Orthorhombic Ti2Zr2BiSb from first principles

Ti2Zr2BiSb was modelled from ScZrBi (I4/mmm; itself a constructed crystal) by replacing Sc by Ti, then replacing 50% of the Bi by Sb in an ordered pattern.

We optimised the atoms and lattice with plane-wave r2SCAN in our DFT code, keeping the symmetry. For comparison we relaxed it with the hybrid HSE06 (our DFT code), PBEsol (our DFT code) and the machine-learned potential PET-OMat-S.

Computing times, on virtual CPUs of a shared AMD EPYC server
Method | k-points | One run
r2SCAN (our DFT code) | 6×6×6 | 2.4 min on 1 CPU
r2SCAN (VASP) | 6×6×6 | not given
PBEsol (our DFT code) | 6×6×6 | 64 s on 1 CPU
r2SCAN+SOC (our DFT code) | 6×6×6 | 2.2 min on 4 CPUs
HSE06 (our DFT code) | 6×6×6 | 2.1 min on 12 CPUs
HSEsol (our DFT code) | 6×6×6 | 49 s on 12 CPUs
PET-OMat-S | n/a | under 1 s on 1 CPU
PBEsol+DMFT (w2dynamics) | 6×6×6 | not given
One run is the wall time to compute the 12-atom cell from scratch, at fixed geometry with those k-points, plus any analysis of its bands, orbitals and charges, which differs between methods. DMFT's k-points and times are for primitive cells, which can have fewer atoms, and one run covers its bands and all the iterations of its loop.

HSE06 tends to make a metal's bands too wide and its moments too large, so a GGA is often nearer to measurement. The density of states is a broadened average over interpolated bands, and can be 20% or more from the value at the Fermi level itself.

The crystal is orthorhombic (Cmcm). Its primitive cell in fractional coordinates:
a, b, c = 5.847, 5.85, 8.136 Å; α, β, γ = 90°, 111.06°, 90°
Ti 0.8309 0 0.6618
Ti 0.3373 0.5 0.6745
Ti 0.6691 0.5 0.3382
Ti 0.1627 0 0.3255
Zr 0.75 0.25 0
Zr 0.25 0.75 0
Zr 0.75 0.75 0
Zr 0.25 0.25 0
Sb 0.6472 0 0.2944
Sb 0.8528 0.5 0.7056
Bi 0.1512 0.5 0.3024
Bi 0.3488 0 0.6976

At 0 K, r2SCAN finds it unstable, with imaginary vibration at the zone centre (down to 40i cm⁻¹).

Formation energy (eV/atom): r2SCAN gives −0.379, HSE06 gives −0.370, PBEsol gives −0.370, PET-OMat-S gives −0.298
Volume per atom (Å³): r2SCAN gives 21.64, HSE06 gives 21.32, PBEsol gives 20.91, PET-OMat-S gives 21.99
Bulk modulus (GPa): PET-OMat-S gives 89
Density of states within 0.4 eV of E_F (states/eV per atom): r2SCAN gives 0.94, HSE06 gives 0.66, PBEsol gives 0.97

It has no band gap in r2SCAN, and the states at the Fermi level are mainly Ti d and Zr d. It has none in HSE06 or HSEsol either. Dynamical mean-field theory (PBEsol+DMFT in w2dynamics; U = 3.7 eV and J = 0.57 eV on Ti d; a static U of 2 eV on Sb p) describes the paramagnet at 600 K. Such results depend on U and J, and some true Mott insulators stay metals. The paramagnet is a Fermi liquid. It has a mass enhancement of 1.3 and no large unscreened d moment.